Crystal record: Ta3MnIr4 (Cmmm)

This crystal was derived from V3MnIr4 (Cmmm; itself a constructed crystal) by replacing V by Ta.

How was it computed?
r2SCAN: meta-GGA DFT (VASP), gave the structure
PBEsol: plane-wave DFT (VASP), relaxed for itself
PET-OMat-S: machine-learned potential, relaxed for itself

Computing times, on virtual CPUs of a shared AMD EPYC server
Method | k-points | One run
r2SCAN (VASP) | 7×7×9 | not given
r2SCAN (GPAW) | 7×7×9 | 8.4 min on 8 CPUs
PBEsol (VASP) | 7×7×9 | not given
PET-OMat-S | n/a | under 1 s on 1 CPU
PBEsol+DMFT (w2dynamics) | 8×6×6 | not given
One run is the wall time to compute the 8-atom cell from scratch, at fixed geometry with those k-points, plus any analysis of its bands, orbitals and charges, which differs between methods. DMFT's k-points and times are for primitive cells, which can have fewer atoms, and one run covers its bands and all the iterations of its loop.

r2SCAN tends to overstate a metal's moments. The formation energy's elemental references include antiferromagnetic fcc Mn. The density of states is a broadened average over interpolated bands, and can be 20% or more from the value at the Fermi level itself. The spins were started parallel, and another order may lie lower.

Where are the atoms?
The crystal is orthorhombic (Cmmm). Its primitive cell in POSCAR format:
Ta3MnIr4
1.0
3.748 -4.028 0
3.748 4.028 0
0 0 4.0839
Ta Mn Ir
3 1 4
Direct
0 0 0
0.7162 0.2838 0.5
0.2838 0.7162 0.5
0.5 0.5 0
0 0.5 0
0.5 0 0
0.2305 0.2305 0.5
0.7695 0.7695 0.5

What does the calculation predict?
Formation energy (eV/atom): r2SCAN gives −0.607, PBEsol gives −0.544, PET-OMat-S gives −0.559
Spin moment per atom (μB): r2SCAN gives 0.25, PBEsol gives 0.13
Volume per atom (Å³): r2SCAN gives 15.41, PBEsol gives 14.97, PET-OMat-S gives 15.42
Bulk modulus (GPa): PET-OMat-S gives 227
Density of states at E_F (states/eV per atom): r2SCAN gives 0.51, PBEsol gives 0.58

It has no band gap in r2SCAN, and the states at the Fermi level are mainly Ta d and Ir d. Dynamical mean-field theory (PBEsol+DMFT in w2dynamics; U = 6 eV and J = 0.76 eV on Mn d) describes the paramagnet at 600 K. Such results depend on U and J. The paramagnet is a metal whose quasiparticles are damped, so its mass enhancement is rough. It has a mass enhancement of 2.6 and unscreened d moments of up to 1.8 μB.

What is known of its stability?
At 0 K, PET-OMat-S finds no imaginary vibration in a supercell of 64 atoms.